Relaxed surfaces of Mg2Si5N8 (P21)

Miller indices refer to the conventional cell with roughly a = 6.7 Å, b = 9.2 Å, c = 5.5 Å, beta = 91.0°. A slab's termination, or an adsorbate's site, needn't be the most stable one. Unless it was free, the lattice is the bulk crystal's, which may come from another functional.

A (10-1) slab (12 Mg, 48 N and 30 Si atoms), relaxed in r2SCAN:
90
Lattice="8.7762 0 0 0 9.3127 0 0 0 26.1301" pbc="T T F"
N 8.552 6.136 6.888
N 2.177 2.224 7.072
Si 3.642 1.546 7.361
N 5.687 7.019 7.399
Mg 1.109 4.814 7.581
Mg 0.76 7.67 7.687
N 3.778 9.267 7.691
Si 7.157 6.329 7.772
N 4.965 2.523 7.895
Si 0.894 1.808 8.054
Si 5.096 4.21 8.278
Si 5.039 8.223 8.321
N 6.657 4.73 8.497
N 0.25 3.214 8.569
N 0.507 0.272 8.679
N 6.217 0.131 8.927
N 3.727 4.723 8.993
N 1.636 6.373 9.09
Si 5.486 1.618 9.347
N 7.834 7.276 9.315
Si 7.723 3.778 9.454
Si 7.767 8.974 9.518
Mg 2.805 9.244 9.572
Si 3.219 6.204 9.721
N 4.145 7.652 9.758
Si 0.263 6.374 10.127
N 6.754 2.526 10.151
N 4.069 1.576 10.393
Mg 3.038 3.535 10.567
N 8.428 4.812 10.676
N 7.803 0.09 11.233
N 3.22 5.744 11.412
Si 7.264 1.719 11.587
N 0.761 7.157 11.592
Mg 4.402 7.558 11.808
Si 4.31 1.604 12.146
Si 8.516 4.284 12.34
N 8.57 2.539 12.365
Mg 5.019 4.659 12.447
Si 1.931 6.234 12.442
Si 8.665 8.392 12.383
N 3.525 3.101 12.566
N 5.948 1.8 12.669
N 3.981 0.056 12.872
N 1.234 4.784 13.045
N 1.095 0.128 13.085
N 7.125 4.712 13.258
N 5.157 6.456 13.461
N 7.58 7.757 13.564
Mg 6.086 0.003 13.683
Si 0.398 1.578 13.688
Si 2.441 3.736 13.747
N 2.535 7.195 13.765
Si 2.59 8.94 13.79
Si 6.795 6.26 13.984
Mg 6.703 2.902 14.322
N 1.568 2.501 14.538
Si 3.841 6.375 14.543
N 7.885 1.087 14.718
N 3.303 4.746 14.897
N 2.678 0.156 15.454
Mg 8.067 8.192 15.563
N 7.036 6.233 15.737
Si 2.067 1.718 16.003
N 4.352 7.182 15.979
Si 7.887 1.548 16.409
N 6.96 2.995 16.372
Si 3.339 4.318 16.612
Mg 8.301 4.588 16.558
Si 3.382 8.434 16.676
N 3.272 2.62 16.815
Si 5.619 6.274 16.783
N 0.694 1.717 17.041
N 7.379 0.067 17.138
N 4.888 4.787 17.203
N 1.822 4.928 17.451
N 4.448 0.073 17.633
N 2.079 7.871 17.561
Si 6.066 3.567 17.809
Si 6.01 8.866 17.852
Si 1.435 6.464 18.076
N 6.14 7.179 18.236
Si 3.949 1.673 18.358
Mg 1.569 3.014 18.443
N 7.328 4.611 18.439
Mg 1.22 0.158 18.549
N 5.419 2.363 18.731
Si 7.464 6.203 18.769
N 0.152 6.88 19.058
N 2.553 1.479 19.242

A (001) slab (8 Mg, 32 N and 20 Si atoms), relaxed in r2SCAN:
60
Lattice="6.594 0 0 0 9.3127 0 0 0 25.5854" pbc="T T F"
N 3.677 0.389 7.189
N 0.772 0.849 7.544
Si 2.355 1.252 7.466
N 5.678 3.143 8.295
Mg 6.411 8.001 8.398
N 4.269 7.322 8.478
N 2.743 2.647 8.574
Si 6.345 1.583 8.708
Si 4.008 8.976 8.676
Si 4.191 3.5 8.829
Mg 0.528 4.277 9.339
N 5.492 0.269 9.398
N 6.409 6.292 9.763
Si 4.664 6.405 9.797
N 3.995 4.755 9.944
N 2.79 0.115 9.982
Si 2.303 1.787 10.074
N 0.63 2.101 10.163
Mg 0.072 0.28 11.166
N 1.444 4.771 11.225
Si 0.602 6.285 11.316
N 4.033 7.121 11.299
N 3.108 2.556 11.397
Si 3.054 4.294 11.384
Si 2.88 8.417 11.414
N 1.291 7.84 11.73
Mg 0.277 3.15 11.973
N 3.453 0.122 12.728
N 6.213 6.063 12.718
Si 4.541 6.318 12.739
Si 2.692 1.662 12.846
N 1.02 1.406 12.867
N 3.78 4.778 12.858
Mg 0.362 7.806 13.612
N 5.942 3.183 13.855
Si 4.353 3.76 14.172
N 4.125 7.212 14.188
Si 4.179 8.95 14.202
Si 0.037 1.628 14.269
N 3.2 2.465 14.286
N 5.789 0.115 14.36
Mg 0.566 4.937 14.42
N 0.009 6.757 15.423
Si 4.929 6.444 15.512
N 3.238 0.098 15.641
N 4.443 4.771 15.604
N 0.824 1.636 15.823
Si 2.569 1.749 15.788
N 1.741 4.926 16.188
Mg 0.111 8.933 16.246
Si 3.042 8.156 16.756
Si 3.225 4.32 16.909
Si 0.887 6.24 16.877
N 4.49 7.304 17.012
N 2.964 2.666 17.107
Mg 0.822 3.344 17.187
N 1.555 7.799 17.29
N 6.461 5.505 18.041
Si 4.877 5.908 18.119
N 3.556 5.045 18.397

A (111) slab (12 Mg, 48 N and 30 Si atoms), relaxed in r2SCAN with the first 33 atoms held:
90
Lattice="8.5328 0 0 3.5606 10.2705 0 0 0 26.1594" pbc="T T F"
N 6.168 0.433 11.072
N 6.944 3.173 11.087
Si 8.032 10.196 11.145
Mg 2.436 5.5 11.411
N 3.489 7.256 11.815
Si 6.885 4.721 11.878
Mg 0.388 0.072 12.042
N 2.801 3.449 11.993
Si 6.553 1.823 12.082
N 5.188 4.991 12.313
N 6.195 7.613 12.437
Mg 9.29 3.059 12.713
Si 4.803 6.659 12.725
N 7.519 10.002 12.794
Si 4.215 3.648 12.936
N 5.161 2.218 12.996
N 7.867 1.512 13.125
N 7.915 4.66 13.247
Mg 10.6 7.939 13.263
N 10.433 5.823 13.628
Si 7.141 8.488 13.57
Si 4.626 0.863 13.913
N 8.556 7.639 14.025
Si 8.781 5.904 14.11
N 3.442 9.378 14.144
N 4.412 6.769 14.399
Si 7.548 0.569 14.539
N 3.837 4.03 14.593
Si 3.17 5.615 14.738
N 5.895 0.148 14.788
N 3.384 1.347 15.014
N 6.168 8.877 14.999
Si 4.472 8.37 15.072
N 2.066 5.526 7.39
Mg 6.229 7.475 7.74
N 7.086 9.527 7.947
N 6.004 5.472 8.027
Si 1.571 4.207 8.248
Mg 4.045 1.281 8.379
Mg 4.058 5.201 8.362
N 8.385 6.904 8.389
Si 10.151 6.957 8.354
N 10 8.865 8.545
Si 8.311 8.645 8.731
N 7.325 1.433 8.809
N 2.811 3.233 8.922
N 8.549 4.06 8.895
Si 7.433 5.449 8.881
Mg 5.581 9.833 9.417
N 2.831 6.623 9.506
Si 10.722 10.2 9.515
Si 8.048 2.594 9.784
N 5.473 7.762 9.75
Si 3.83 7.805 10.24
N 3.62 9.512 10.18
N 3.412 0.991 10.336
Si 2.509 2.444 10.521
N 7.969 8.636 10.483
N 7.357 5.838 10.662
N 0.867 2.078 10.776
Si 6.767 7.452 10.791
Mg 7.418 3.527 14.88
Mg 9.038 8.636 15.733
Si 3.382 2.898 15.796
N 8.354 5.281 15.795
N 7.783 1.653 15.918
Si 6.553 10.26 15.976
N 1.719 3.124 16.304
N 2.533 5.827 16.343
Si 9.753 4.754 16.633
Mg 5.792 1.208 16.676
N 3.956 8.203 16.782
N 1.598 0.368 16.889
Si 0.661 1.822 16.916
N 4.587 2.849 17.056
N 7.894 9.78 17.068
Mg 7.089 5.935 17.543
Si 3.557 6.63 17.517
N 4.994 5.752 17.608
Si 4.816 9.247 17.77
Si 5.239 4.141 17.859
Si 7.383 8.782 18.334
N 9.298 4.887 18.363
N 8.74 2.059 18.517
N 8.268 7.402 18.55
Si 8.215 3.568 18.693
N 6.684 4.103 18.667
Si 9.656 6.527 18.759
N 2.647 7.015 18.885
N 5.858 8.776 18.93
